Relaxed point defects in Al3TeS2 (Cm)

Each is one defect in a periodic cell, named by the atoms that it adds and removes. Nearby atoms may have rearranged, and its site needn't be the most stable one. Unless it was free, the lattice is the bulk crystal's, which may come from another functional.

One interstitial Te atom (Al24S16Te9, charge -2), loosely relaxed in r2SCAN+rVV10:
49
Lattice="0 -11.2067 0 5.4961 -5.6034 -8.35 7.4306 -5.6034 8.1857" pbc="T T T"
S 5.595 -13.159 -5.961
S 5.4 -9.416 -6.048
Te 5.473 -5.718 -5.838
Te 9.821 -17.214 -3.103
S 6.268 -14.91 -2.692
S 9.683 -13.089 -2.66
Te 6.4 -11.173 -2.536
Te 3.199 -5.691 -2.505
S 9.665 -9.506 -2.397
Al 8.519 -15.025 -2.33
S 3.208 -9.368 -2.33
S 3.254 -13.176 -2.171
S 6.516 -7.429 -2.196
Al 11.699 -20.499 -1.351
Al 11.628 -13.353 -1.405
Al 8.712 -11.43 -1.275
Al 2.373 -11.263 -1.265
Al 5.257 -9.143 -1.275
Al 8.683 -7.695 -1.295
Al 5.613 -5.476 -1.323
Al 5.47 -13.256 -1.196
Al 2.041 -7.699 -1.244
Al 2.024 -3.677 -1.247
Te 8.827 -15.856 0.004
Al 7.843 -13.669 0.833
Al 11.761 -20.421 1.235
Al 11.869 -16.963 1.25
Al 11.567 -13.334 1.154
Al 8.934 -11.138 1.238
Al 5.693 -5.374 1.229
Al 5.141 -13.191 1.324
Al 2.309 -11.21 1.29
Al 5.29 -9.066 1.261
Al 2.104 -7.656 1.308
Al 8.757 -7.549 1.318
Al 1.97 -3.658 1.292
S 6.549 -7.343 2.146
S 3.075 -13.112 2.336
S 9.618 -13.039 2.318
S 6.367 -14.75 2.432
Te 6.505 -11.097 2.37
S 3.252 -9.362 2.374
S 9.771 -9.362 2.389
Te 3.289 -5.608 2.493
Te 9.918 -17.08 2.932
Te 7.406 -16.93 5.777
S 7.403 -13.2 5.94
S 7.344 -9.455 5.962
Al 6.389 -11.354 6.976

One interstitial Te atom (Al24S16Te9, charge -4), loosely relaxed in r2SCAN+rVV10:
49
Lattice="0 -11.2067 0 5.4961 -5.6034 -8.35 7.4306 -5.6034 8.1857" pbc="T T T"
S 5.569 -12.905 -6.16
Al 4.471 -7.404 -6.163
S 5.598 -9.358 -5.888
Te 5.757 -16.488 -5.304
Te 9.626 -16.874 -2.726
S 9.568 -13.217 -2.678
Te 6.449 -11.205 -2.641
S 9.683 -9.451 -2.583
Te 3.199 -5.518 -2.556
S 3.292 -9.244 -2.514
S 6.465 -7.469 -2.521
S 6.321 -14.857 -2.402
S 3.078 -12.998 -2.433
Al 8.426 -14.788 -1.497
Al 8.907 -11.363 -1.511
Al 2.114 -11.02 -1.479
Al 8.563 -7.75 -1.512
Al 5.137 -13.143 -1.402
Al 5.306 -9.145 -1.446
Al 1.998 -7.642 -1.448
Al 5.59 -5.604 -1.431
Al 1.873 -3.481 -1.383
Al 11.124 -14.368 -1.116
Te 12.164 -12.19 -0.339
Al 12.184 -20.347 0.844
Al 12.066 -16.628 0.864
Al 8.737 -14.76 1.002
Al 8.683 -7.73 1.007
Al 5.244 -13.16 1.126
Al 8.979 -11.278 1.055
Al 2.122 -10.944 1.082
Al 5.358 -9.111 1.096
Al 2.022 -7.653 1.065
Al 5.712 -5.564 1.108
Al 2.039 -3.466 1.189
S 9.956 -9.408 1.946
S 6.527 -14.845 2.047
S 3.187 -12.927 2.143
S 6.619 -7.462 2.114
Te 9.795 -16.852 2.186
S 3.328 -9.23 2.159
Te 6.554 -11.151 2.271
Te 3.336 -5.547 2.27
S 9.633 -13.088 2.388
Te 7.531 -16.491 5.053
S 7.49 -13.009 5.508
S 7.348 -9.37 5.636
Al 6.4 -14.725 6.66
Al 6.626 -11.29 6.708

One interstitial Te atom (Al24S16Te9, charge -1, atomic moments summing to 0.3 μB), loosely relaxed in r2SCAN+rVV10:
49
Lattice="0 -11.2067 0 5.4961 -5.6034 -8.35 7.4306 -5.6034 8.1857" pbc="T T T"
S 5.576 -13.174 -5.969
S 5.406 -9.428 -6.038
Te 5.491 -5.721 -5.831
Te 9.796 -17.156 -3.109
S 6.263 -14.92 -2.682
S 9.709 -13.04 -2.699
Te 6.418 -11.211 -2.521
Te 3.204 -5.658 -2.498
Al 8.519 -14.953 -2.373
S 3.218 -9.355 -2.364
S 9.678 -9.427 -2.415
S 3.205 -13.159 -2.19
S 6.493 -7.433 -2.216
Al 11.742 -20.473 -1.379
Al 11.629 -13.329 -1.401
Al 8.805 -11.316 -1.388
Al 5.347 -13.289 -1.264
Al 2.353 -11.221 -1.279
Al 5.255 -9.159 -1.286
Al 2.048 -7.688 -1.269
Al 8.654 -7.625 -1.315
Al 5.6 -5.49 -1.311
Al 1.995 -3.674 -1.241
Te 8.896 -15.737 -0.03
Al 11.774 -20.443 1.202
Al 11.87 -16.971 1.246
Al 11.604 -13.341 1.168
Al 8.881 -11.216 1.184
Al 5.22 -13.232 1.307
Al 2.312 -11.197 1.275
Al 5.285 -9.1 1.256
Al 2.08 -7.673 1.288
Al 8.735 -7.539 1.29
Al 5.635 -5.439 1.26
Al 1.97 -3.658 1.292
Al 7.955 -13.904 1.356
S 6.538 -7.38 2.154
S 3.135 -13.106 2.267
S 9.735 -9.403 2.266
Te 6.504 -11.134 2.403
S 3.252 -9.36 2.367
S 9.713 -12.965 2.457
Te 3.245 -5.632 2.495
S 6.271 -14.847 2.586
Te 9.896 -17.099 2.915
Te 7.407 -16.915 5.747
S 7.41 -13.171 5.901
S 7.328 -9.438 5.958
Al 6.395 -11.341 6.965

One interstitial S atom (Al24S17Te8, charge +2), relaxed in r2SCAN+rVV10:
49
Lattice="0 -11.2067 0 5.4961 -5.6034 -8.35 7.4306 -5.6034 8.1857" pbc="T T T"
Al 4.697 -11.185 -7.007
S 5.533 -13.059 -5.985
S 5.551 -9.33 -5.993
Te 5.524 -5.623 -5.918
Te 9.663 -16.859 -2.703
Te 6.463 -11.221 -2.658
S 9.678 -13.073 -2.586
Te 3.161 -5.629 -2.588
S 6.424 -14.965 -2.507
S 3.179 -13.065 -2.471
S 9.68 -9.354 -2.483
S 6.43 -7.502 -2.539
S 3.233 -9.354 -2.423
Al 8.507 -14.779 -1.53
Al 5.27 -13.257 -1.482
Al 8.458 -7.651 -1.457
Al 5.562 -5.646 -1.467
Al 11.583 -13.457 -1.392
Al 8.817 -11.242 -1.436
Al 5.307 -9.167 -1.403
Al 11.621 -20.22 -1.33
Al 2.055 -7.676 -1.312
Al 2.059 -3.559 -1.335
Al 2.706 -11.21 -1.195
Al 8.525 -14.719 1.04
Al 5.228 -13.154 1.105
Al 8.436 -7.725 1.136
Al 5.56 -5.672 1.1
Al 11.718 -20.342 1.232
Al 11.704 -13.295 1.178
Al 8.821 -11.252 1.166
Al 5.297 -9.19 1.19
Al 2.091 -7.669 1.268
Al 2.1 -3.543 1.256
Al 2.463 -11.206 1.355
S 6.418 -14.917 1.976
S 9.66 -9.365 2.227
S 6.444 -7.489 2.237
Te 9.631 -16.845 2.302
S 9.672 -13.116 2.25
S 3.281 -13.098 2.351
Te 6.481 -11.234 2.396
S 3.289 -9.318 2.356
Te 3.273 -5.61 2.425
S 7.733 -16.165 4.086
S 7.393 -9.37 5.843
S 7.379 -13.082 5.884
Te 7.511 -16.844 6.347
Al 6.482 -11.214 6.886

One interstitial S atom (Al24S17Te8, charge -2), relaxed in r2SCAN+rVV10:
49
Lattice="0 -11.2067 0 5.4961 -5.6034 -8.35 7.4306 -5.6034 8.1857" pbc="T T T"
S 5.494 -13.084 -6.05
S 5.516 -9.335 -6.081
Te 5.539 -5.606 -5.879
Te 6.385 -11.148 -2.75
Te 9.659 -16.834 -2.747
S 9.664 -9.324 -2.562
S 6.417 -14.963 -2.476
S 3.196 -13.092 -2.459
S 9.699 -13.085 -2.534
Te 3.192 -5.629 -2.539
S 6.449 -7.462 -2.357
S 3.202 -9.333 -2.344
Al 11.666 -20.402 -1.442
Al 8.502 -14.771 -1.39
Al 11.695 -13.235 -1.437
Al 8.766 -11.221 -1.419
Al 5.305 -9.207 -1.353
Al 8.573 -7.637 -1.404
Al 5.584 -5.559 -1.355
Al 5.315 -13.204 -1.338
Al 2.391 -11.26 -1.323
Al 2.012 -7.646 -1.303
Al 2.085 -3.542 -1.314
S 7.477 -12.964 -0.107
Al 11.693 -20.399 1.138
Al 11.982 -16.809 1.127
Al 11.723 -13.228 1.114
Al 8.795 -11.215 1.149
Al 8.532 -14.771 1.163
Al 5.323 -13.208 1.229
Al 5.335 -9.199 1.224
Al 2.047 -7.65 1.249
Al 8.609 -7.635 1.195
Al 5.612 -5.564 1.201
Al 2.412 -11.261 1.254
Al 2.106 -3.535 1.26
S 6.509 -7.456 2.2
S 6.474 -14.971 2.305
S 9.752 -13.075 2.254
S 3.253 -9.341 2.262
S 9.717 -9.333 2.303
S 3.227 -13.085 2.396
Te 3.253 -5.622 2.444
Te 9.735 -16.828 2.508
Te 6.478 -11.139 2.557
Te 7.419 -16.818 5.708
S 7.373 -13.089 5.873
S 7.415 -9.336 5.892
Al 6.462 -11.203 6.893

One interstitial S atom (Al24S17Te8, charge +1, atomic moments summing to 0.6 μB), relaxed in r2SCAN+rVV10:
49
Lattice="0 -11.2067 0 5.4961 -5.6034 -8.35 7.4306 -5.6034 8.1857" pbc="T T T"
Al 4.703 -11.201 -7.064
S 5.549 -9.347 -5.978
Te 5.513 -5.614 -5.986
S 5.531 -13.048 -5.939
Te 9.682 -16.851 -2.668
S 9.689 -13.073 -2.576
Te 6.472 -11.218 -2.635
Te 3.171 -5.636 -2.586
S 6.429 -14.966 -2.511
S 3.177 -13.072 -2.495
S 9.7 -9.357 -2.509
S 6.444 -7.501 -2.542
S 3.227 -9.362 -2.418
Al 8.507 -14.771 -1.51
Al 5.256 -13.264 -1.474
Al 8.475 -7.673 -1.451
Al 5.575 -5.648 -1.463
Al 11.586 -13.505 -1.378
Al 8.842 -11.227 -1.43
Al 5.306 -9.161 -1.405
Al 11.609 -20.155 -1.311
Al 2.023 -7.682 -1.328
Al 2.052 -3.556 -1.348
Al 2.704 -11.231 -1.205
Al 8.537 -14.735 1.056
Al 5.217 -13.183 1.094
Al 8.474 -7.701 1.131
Al 5.574 -5.661 1.098
Al 11.692 -20.279 1.237
Al 11.694 -13.34 1.183
Al 8.84 -11.225 1.161
Al 5.299 -9.174 1.174
Al 2.078 -3.548 1.247
Al 2.483 -11.22 1.348
Al 2.048 -7.665 1.257
S 6.432 -14.917 1.992
S 9.667 -13.1 2.248
S 6.459 -7.485 2.218
Te 9.7 -16.83 2.261
S 3.281 -9.311 2.332
S 9.654 -9.348 2.265
S 3.274 -13.113 2.361
Te 6.475 -11.234 2.361
Te 3.268 -5.617 2.401
S 7.549 -16.204 4.229
S 7.386 -13.101 5.805
S 7.41 -9.349 5.784
Te 7.473 -16.844 6.489
Al 6.564 -11.218 6.869

One interstitial S atom (Al24S17Te8, charge -1, atomic moments summing to 0.4 μB), relaxed in r2SCAN+rVV10:
49
Lattice="0 -11.2067 0 5.4961 -5.6034 -8.35 7.4306 -5.6034 8.1857" pbc="T T T"
S 5.495 -13.068 -6.011
S 5.519 -9.332 -6.039
Te 5.532 -5.605 -5.901
Te 9.662 -16.837 -2.659
S 6.364 -14.981 -2.565
S 9.739 -13.045 -2.625
Te 6.414 -11.182 -2.611
S 3.189 -13.079 -2.46
S 9.666 -9.314 -2.547
Te 3.197 -5.622 -2.512
S 3.197 -9.33 -2.383
S 6.434 -7.464 -2.404
Al 8.464 -14.705 -1.591
Al 11.683 -20.37 -1.443
Al 11.696 -13.249 -1.448
Al 8.844 -11.221 -1.415
Al 5.267 -9.163 -1.351
Al 8.517 -7.668 -1.398
Al 5.595 -5.569 -1.362
Al 5.268 -13.275 -1.347
Al 2.394 -11.236 -1.324
Al 2.008 -7.656 -1.309
Al 2.067 -3.531 -1.317
S 7.615 -13.201 -0.116
Al 11.712 -20.367 1.14
Al 12.046 -16.8 1.123
Al 11.723 -13.248 1.126
Al 5.276 -13.27 1.227
Al 8.873 -11.215 1.162
Al 5.294 -9.157 1.223
Al 8.552 -7.66 1.186
Al 5.616 -5.567 1.218
Al 2.41 -11.233 1.257
Al 2.034 -7.66 1.255
Al 2.089 -3.523 1.265
Al 8.488 -14.699 1.353
S 6.491 -7.456 2.24
S 9.79 -13.043 2.345
S 3.246 -9.333 2.301
S 9.72 -9.317 2.291
Te 9.721 -16.811 2.405
S 6.42 -14.974 2.395
S 3.228 -13.068 2.391
Te 6.488 -11.175 2.428
Te 3.239 -5.62 2.426
Te 7.42 -16.81 5.73
S 7.378 -13.077 5.838
S 7.415 -9.329 5.855
Al 6.529 -11.195 6.896

Al in place of one Te atom (Al25S16Te7, charge +1, atomic moments summing to 0.6 μB), relaxed in r2SCAN+rVV10:
48
Lattice="0 -11.2067 0 5.4961 -5.6034 -8.35 7.4306 -5.6034 8.1857" pbc="T T T"
Al 5.505 -5.603 -7.761
Al 4.66 -11.199 -6.976
S 5.52 -13.103 -5.909
S 5.532 -9.301 -5.909
Te 9.691 -16.817 -2.548
S 9.63 -13.078 -2.472
Te 6.433 -11.217 -2.513
S 9.632 -9.33 -2.493
Te 3.234 -5.615 -2.501
S 6.437 -14.954 -2.418
S 3.221 -13.118 -2.411
S 3.231 -9.305 -2.39
S 6.442 -7.459 -2.405
Al 11.642 -20.208 -1.462
Al 11.647 -13.417 -1.457
Al 8.825 -11.197 -1.37
Al 8.48 -14.771 -1.344
Al 5.272 -13.284 -1.307
Al 2.551 -11.216 -1.345
Al 5.29 -9.138 -1.301
Al 2.035 -7.649 -1.278
Al 8.488 -7.649 -1.34
Al 5.606 -5.599 -1.306
Al 2.048 -3.569 -1.282
Al 11.652 -20.184 1.119
Al 11.656 -13.437 1.119
Al 8.503 -14.751 1.242
Al 2.592 -11.208 1.236
Al 8.879 -11.198 1.208
Al 8.517 -7.655 1.244
Al 5.288 -13.267 1.279
Al 5.303 -9.14 1.285
Al 2.04 -7.682 1.302
Al 5.618 -5.598 1.276
Al 2.053 -3.527 1.304
S 9.736 -13.06 2.289
S 9.738 -9.344 2.303
Te 9.718 -16.801 2.423
S 6.479 -14.945 2.359
S 3.238 -13.061 2.391
Te 6.507 -11.208 2.43
S 3.246 -9.347 2.379
S 6.489 -7.457 2.357
Te 3.238 -5.614 2.465
S 7.424 -13.048 5.817
S 7.436 -9.363 5.813
Te 7.417 -16.822 5.931
Al 6.576 -11.202 6.966

Al in place of one Te atom (Al25S16Te7, charge +3), relaxed in r2SCAN+rVV10:
48
Lattice="0 -11.2067 0 5.4961 -5.6034 -8.35 7.4306 -5.6034 8.1857" pbc="T T T"
Al 4.761 -11.199 -6.953
S 5.545 -13.101 -6.045
S 5.553 -9.3 -6.046
Te 5.536 -5.604 -5.892
Te 6.433 -11.222 -2.711
S 9.673 -9.276 -2.555
Te 3.218 -5.614 -2.616
S 6.476 -14.961 -2.502
S 3.189 -13.064 -2.514
S 9.664 -13.139 -2.538
S 3.198 -9.343 -2.507
S 6.474 -7.453 -2.518
Al 8.785 -11.2 -1.499
Al 5.257 -9.191 -1.457
Al 8.402 -14.622 -1.407
Al 5.24 -13.229 -1.45
Al 2.348 -11.202 -1.392
Al 8.392 -7.818 -1.411
Al 2.068 -7.66 -1.385
Al 5.588 -5.607 -1.423
Al 2.083 -3.548 -1.389
Al 9.681 -16.818 -0.382
Al 11.775 -20.395 1.092
Al 5.26 -13.207 1.14
Al 11.78 -13.22 1.084
Al 8.79 -11.191 1.1
Al 5.273 -9.198 1.145
Al 2.381 -11.201 1.194
Al 2.114 -7.671 1.194
Al 5.582 -5.605 1.163
Al 2.128 -3.528 1.2
Al 8.467 -14.676 1.281
Al 8.457 -7.742 1.274
S 6.442 -14.93 2.22
S 9.728 -13.036 2.176
S 9.731 -9.359 2.192
S 6.442 -7.476 2.235
S 3.265 -13.047 2.282
S 3.264 -9.352 2.271
Te 9.723 -16.814 2.36
Te 6.477 -11.207 2.385
Te 3.26 -5.608 2.408
Te 7.376 -16.816 5.61
S 7.363 -13.049 5.786
S 7.378 -9.367 5.781
Al 6.239 -14.769 6.867
Al 6.757 -11.204 6.91
Al 6.241 -7.652 6.865

Al in place of one Te atom (Al25S16Te7, charge +5), loosely relaxed in r2SCAN+rVV10:
48
Lattice="0 -11.2067 0 5.4961 -5.6034 -8.35 7.4306 -5.6034 8.1857" pbc="T T T"
Al 4.697 -11.192 -6.885
Te 5.569 -5.596 -6.186
S 5.582 -13.055 -5.902
S 5.529 -9.29 -5.888
Al 7.166 -17.412 -4.196
S 7.11 -15.594 -2.77
S 9.743 -13.108 -2.551
Te 6.449 -11.423 -2.578
Te 3.332 -5.552 -2.57
S 3.235 -13.082 -2.49
S 3.234 -9.294 -2.535
S 9.694 -9.337 -2.501
S 6.52 -7.577 -2.387
Al 2.347 -11.175 -1.556
Al 11.77 -20.318 -1.401
Al 8.866 -11.262 -1.387
Al 5.207 -9.375 -1.391
Al 2.121 -7.609 -1.373
Al 8.528 -14.543 -1.313
Al 5.685 -5.596 -1.328
Al 2.137 -3.512 -1.3
Al 8.396 -8.143 -1.106
Al 4.867 -12.77 -0.947
Al 11.678 -13.38 1.135
Al 2.558 -11.11 1.054
Al 11.691 -20.165 1.195
Al 8.859 -11.164 1.245
Al 5.343 -9.124 1.228
Al 2.079 -7.559 1.229
Al 8.528 -14.696 1.298
Al 5.616 -5.503 1.261
Al 2.042 -3.527 1.33
Al 8.512 -7.657 1.413
Al 5.334 -13.12 1.588
S 3.272 -9.293 2.234
S 9.729 -13.033 2.308
S 6.434 -7.399 2.303
Te 9.731 -16.774 2.377
S 6.509 -14.886 2.383
S 9.755 -9.327 2.366
Te 3.281 -5.538 2.487
S 3.121 -12.874 2.562
Te 6.542 -11.062 2.579
Te 7.355 -16.796 5.69
S 7.41 -13.024 5.812
S 7.481 -9.37 5.839
Al 6.285 -7.696 6.916
Al 7.043 -11.2 7.096

Al in place of one Te atom (Al25S16Te7, charge -1), loosely relaxed in r2SCAN+rVV10:
48
Lattice="0 -11.2067 0 5.4961 -5.6034 -8.35 7.4306 -5.6034 8.1857" pbc="T T T"
Al 4.917 -11.216 -7.119
S 5.52 -9.299 -5.965
Te 5.506 -5.61 -5.966
S 5.513 -13.113 -5.931
S 9.661 -13.061 -2.593
S 9.677 -9.361 -2.584
S 6.428 -14.931 -2.517
Te 6.438 -11.209 -2.548
S 6.42 -7.477 -2.499
Te 3.241 -5.617 -2.456
S 3.208 -13.052 -2.439
S 3.201 -9.349 -2.443
Al 11.689 -20.299 -1.485
Al 11.665 -13.343 -1.486
Al 8.439 -14.626 -1.406
Al 5.27 -13.286 -1.385
Al 8.855 -11.212 -1.44
Al 5.258 -9.127 -1.382
Al 8.443 -7.79 -1.41
Al 5.699 -5.593 -1.379
Al 2.369 -11.2 -1.349
Al 2.005 -7.677 -1.336
Al 2.034 -3.529 -1.337
Al 9.721 -16.81 -1.09
Al 11.721 -20.328 1.11
Al 8.394 -14.526 1.132
Al 11.705 -13.292 1.103
Al 8.392 -7.889 1.126
Al 5.287 -13.276 1.192
Al 2.398 -11.202 1.225
Al 8.87 -11.206 1.152
Al 5.271 -9.124 1.194
Al 2.014 -7.673 1.236
Al 5.657 -5.591 1.201
Al 2.036 -3.519 1.236
Te 9.713 -16.816 1.883
S 6.449 -14.933 2.332
S 3.26 -13.055 2.31
S 9.73 -13.045 2.303
S 9.738 -9.365 2.294
S 3.246 -9.343 2.31
S 6.445 -7.464 2.32
Te 6.479 -11.199 2.361
Te 3.25 -5.603 2.359
Te 7.391 -16.832 5.739
S 7.431 -13.1 5.731
S 7.449 -9.317 5.747
Al 6.747 -11.211 6.88

Al in place of one Te atom (Al25S16Te7, charge -3), relaxed in r2SCAN+rVV10:
48
Lattice="0 -11.2067 0 5.4961 -5.6034 -8.35 7.4306 -5.6034 8.1857" pbc="T T T"
S 5.485 -13.06 -6.024
S 5.491 -9.334 -5.968
Te 5.51 -5.593 -5.839
Al 9.656 -16.829 -3.037
Te 6.446 -11.217 -2.526
S 9.672 -9.355 -2.491
Te 3.204 -5.618 -2.507
S 6.42 -14.92 -2.385
S 9.67 -13.045 -2.427
S 6.42 -7.484 -2.376
S 3.215 -13.079 -2.284
S 3.235 -9.352 -2.306
Al 11.697 -20.328 -1.456
Al 8.676 -18.595 -1.517
Al 8.678 -15.044 -1.528
Al 11.72 -13.287 -1.444
Al 8.861 -11.181 -1.377
Al 5.622 -5.595 -1.363
Al 5.309 -13.26 -1.278
Al 2.359 -11.204 -1.252
Al 5.322 -9.159 -1.286
Al 2 -7.643 -1.297
Al 1.978 -3.595 -1.292
Al 12.08 -16.78 0.991
Al 11.723 -20.366 1.12
Al 8.531 -14.766 1.06
Al 11.758 -13.256 1.131
Al 8.528 -7.662 1.063
Al 8.832 -11.217 1.173
Al 5.614 -5.596 1.213
Al 5.318 -13.24 1.288
Al 2.386 -11.199 1.32
Al 5.332 -9.173 1.285
Al 2.03 -7.621 1.255
Al 2.011 -3.592 1.267
S 9.728 -13.091 2.219
S 9.704 -9.336 2.238
Te 9.73 -16.817 2.335
S 6.509 -14.955 2.283
S 3.228 -13.101 2.332
S 3.251 -9.3 2.325
S 6.503 -7.446 2.281
Te 6.499 -11.221 2.543
Te 3.262 -5.609 2.468
Te 7.431 -16.808 5.752
S 7.414 -9.308 5.816
S 7.414 -13.083 5.853
Al 6.217 -11.186 6.763

Al in place of one Te atom (Al25S16Te7, charge +2, atomic moments summing to 0.3 μB), relaxed in r2SCAN+rVV10:
48
Lattice="0 -11.2067 0 5.4961 -5.6034 -8.35 7.4306 -5.6034 8.1857" pbc="T T T"
Al 4.862 -11.223 -6.993
S 5.553 -13.126 -5.973
S 5.554 -9.3 -6.01
Te 5.532 -5.607 -5.904
Te 6.431 -11.2 -2.671
Te 3.204 -5.612 -2.591
S 6.465 -14.957 -2.505
S 3.19 -13.051 -2.503
S 9.659 -13.116 -2.539
S 3.175 -9.327 -2.486
S 9.657 -9.253 -2.548
S 6.435 -7.455 -2.518
Al 11.714 -20.33 -1.477
Al 8.799 -11.162 -1.487
Al 8.424 -14.651 -1.447
Al 5.242 -13.225 -1.447
Al 2.339 -11.192 -1.388
Al 5.236 -9.158 -1.437
Al 8.347 -7.806 -1.363
Al 2.014 -7.647 -1.372
Al 5.583 -5.608 -1.415
Al 2.065 -3.534 -1.382
Al 9.723 -16.833 -0.527
Al 11.766 -20.375 1.114
Al 5.277 -13.217 1.137
Al 11.788 -13.244 1.078
Al 8.812 -11.193 1.105
Al 8.507 -14.743 1.232
Al 2.385 -11.207 1.196
Al 5.272 -9.174 1.157
Al 8.428 -7.822 1.239
Al 2.082 -7.674 1.212
Al 5.587 -5.622 1.158
Al 2.107 -3.526 1.209
S 9.725 -13.074 2.148
S 6.472 -14.943 2.19
S 9.738 -9.389 2.238
Te 9.755 -16.868 2.26
S 3.279 -13.051 2.28
S 3.259 -9.357 2.276
S 6.437 -7.474 2.27
Te 6.48 -11.203 2.378
Te 3.254 -5.603 2.405
Te 7.364 -16.793 5.633
S 7.346 -13.028 5.774
S 7.401 -9.329 5.765
Al 6.794 -11.161 6.948
Al 6.238 -7.651 6.861

Al in place of one Te atom (Al25S16Te7, charge +4, atomic moments summing to 0.4 μB), loosely relaxed in r2SCAN+rVV10:
48
Lattice="0 -11.2067 0 5.4961 -5.6034 -8.35 7.4306 -5.6034 8.1857" pbc="T T T"
Al 4.69 -11.21 -6.906
Te 5.597 -5.608 -6.028
S 5.561 -13.072 -5.898
S 5.563 -9.343 -5.91
Al 7.529 -16.753 -4.119
Te 6.481 -11.205 -2.608
S 3.237 -13.106 -2.503
S 9.711 -13.134 -2.491
S 3.239 -9.298 -2.514
S 9.707 -9.282 -2.488
Te 3.285 -5.613 -2.525
S 6.589 -15.034 -2.436
S 6.582 -7.369 -2.446
Al 2.382 -11.198 -1.525
Al 11.777 -20.351 -1.399
Al 11.779 -13.269 -1.397
Al 5.23 -13.189 -1.374
Al 8.869 -11.207 -1.405
Al 5.229 -9.205 -1.375
Al 2.081 -7.667 -1.335
Al 2.096 -3.543 -1.333
Al 8.385 -14.388 -1.156
Al 8.358 -8.039 -1.16
Al 5.589 -5.605 -1.211
Al 2.461 -11.215 1.015
Al 11.736 -20.248 1.192
Al 11.729 -13.374 1.195
Al 8.881 -11.206 1.215
Al 5.344 -13.26 1.263
Al 5.333 -9.15 1.267
Al 2.062 -7.632 1.269
Al 2.074 -3.578 1.273
Al 8.525 -14.738 1.39
Al 8.517 -7.69 1.384
Al 5.628 -5.607 1.355
S 3.238 -13.013 2.283
S 9.753 -13.046 2.332
S 3.221 -9.412 2.291
S 9.762 -9.368 2.328
Te 9.748 -16.823 2.437
S 6.477 -14.927 2.383
Te 6.513 -11.2 2.419
S 6.474 -7.491 2.391
Te 3.254 -5.611 2.508
Te 7.366 -16.816 5.671
S 7.395 -13.043 5.819
S 7.411 -9.362 5.819
Al 7.023 -11.2 7.078

Al in place of one S atom (Al25S15Te8, charge +1), loosely relaxed in r2SCAN+rVV10:
48
Lattice="0 -11.2067 0 5.4961 -5.6034 -8.35 7.4306 -5.6034 8.1857" pbc="T T T"
S 5.477 -9.304 -6.07
S 5.501 -13.088 -5.971
Te 5.476 -5.655 -5.934
Al 9.823 -13.53 -3.533
Te 6.297 -11.192 -2.638
Te 9.654 -16.569 -2.541
S 9.62 -9.441 -2.477
Te 3.245 -5.666 -2.534
S 6.307 -14.938 -2.415
S 3.185 -9.322 -2.354
S 6.443 -7.458 -2.431
S 3.146 -13.068 -2.257
Al 11.693 -20.41 -1.467
Al 8.631 -11.44 -1.461
Al 8.311 -14.431 -1.368
Al 5.257 -9.136 -1.352
Al 8.495 -7.674 -1.429
Al 5.222 -13.226 -1.309
Al 1.996 -7.645 -1.302
Al 5.58 -5.617 -1.315
Al 2.367 -11.151 -1.219
Al 2.165 -3.663 -1.204
Al 11.707 -13.276 0.936
Al 11.767 -20.366 1.102
Al 12.078 -16.83 1.117
Al 8.815 -11.234 1.126
Al 8.584 -7.627 1.146
Al 8.5 -14.732 1.201
Al 5.353 -9.16 1.231
Al 5.306 -13.232 1.273
Al 2.043 -7.626 1.299
Al 5.637 -5.594 1.264
Al 2.398 -11.177 1.387
Al 2.095 -3.56 1.383
S 9.762 -13.063 2.174
S 9.719 -9.362 2.158
S 6.485 -14.93 2.328
S 6.541 -7.471 2.275
Te 9.732 -16.791 2.353
S 3.271 -13.058 2.401
S 3.328 -9.236 2.449
Te 6.518 -11.197 2.461
Te 3.307 -5.675 2.599
Te 7.477 -16.793 5.692
S 7.36 -13.103 5.823
S 7.642 -9.472 5.827
Al 6.313 -7.768 6.592
Al 6.593 -11.21 6.902

Al in place of one S atom (Al25S15Te8, charge +3), loosely relaxed in r2SCAN+rVV10:
48
Lattice="0 -11.2067 0 5.4961 -5.6034 -8.35 7.4306 -5.6034 8.1857" pbc="T T T"
S 5.57 -9.431 -6.056
Te 5.528 -5.574 -5.803
Al 6.266 -11.543 -5.063
Te 9.613 -16.849 -2.691
S 9.629 -9.385 -2.551
S 9.666 -13.132 -2.478
S 6.412 -7.508 -2.472
Te 3.198 -5.649 -2.545
S 6.435 -14.95 -2.441
S 3.196 -13.097 -2.432
Te 6.389 -11.261 -2.427
S 3.157 -9.356 -2.402
Al 8.503 -14.82 -1.38
Al 11.733 -13.306 -1.45
Al 8.919 -11.251 -1.407
Al 1.96 -7.663 -1.393
Al 8.484 -7.687 -1.429
Al 5.588 -5.626 -1.41
Al 2.031 -3.585 -1.379
Al 5.172 -13.395 -1.3
Al 2.338 -11.245 -1.317
Al 5.17 -9.07 -1.337
Al 11.588 -20.675 0.954
Al 12.04 -16.903 0.951
Al 8.565 -14.819 1.209
Al 11.698 -13.212 1.15
Al 8.779 -11.267 1.193
Al 8.541 -7.708 1.156
Al 1.987 -7.608 1.213
Al 5.805 -5.616 1.173
Al 2.143 -3.516 1.186
Al 5.281 -13.283 1.275
Al 2.378 -11.214 1.265
Al 5.244 -9.13 1.252
S 9.712 -9.404 2.23
S 6.524 -14.958 2.308
S 9.701 -13.105 2.272
S 3.173 -9.288 2.31
S 6.518 -7.488 2.285
Te 9.811 -16.92 2.388
S 3.234 -13.082 2.358
Te 6.44 -11.202 2.412
Te 3.319 -5.592 2.455
Te 7.407 -16.881 5.656
S 7.381 -13.121 5.695
S 7.396 -9.361 5.791
Al 6.224 -14.794 6.729
Al 6.515 -11.261 6.72
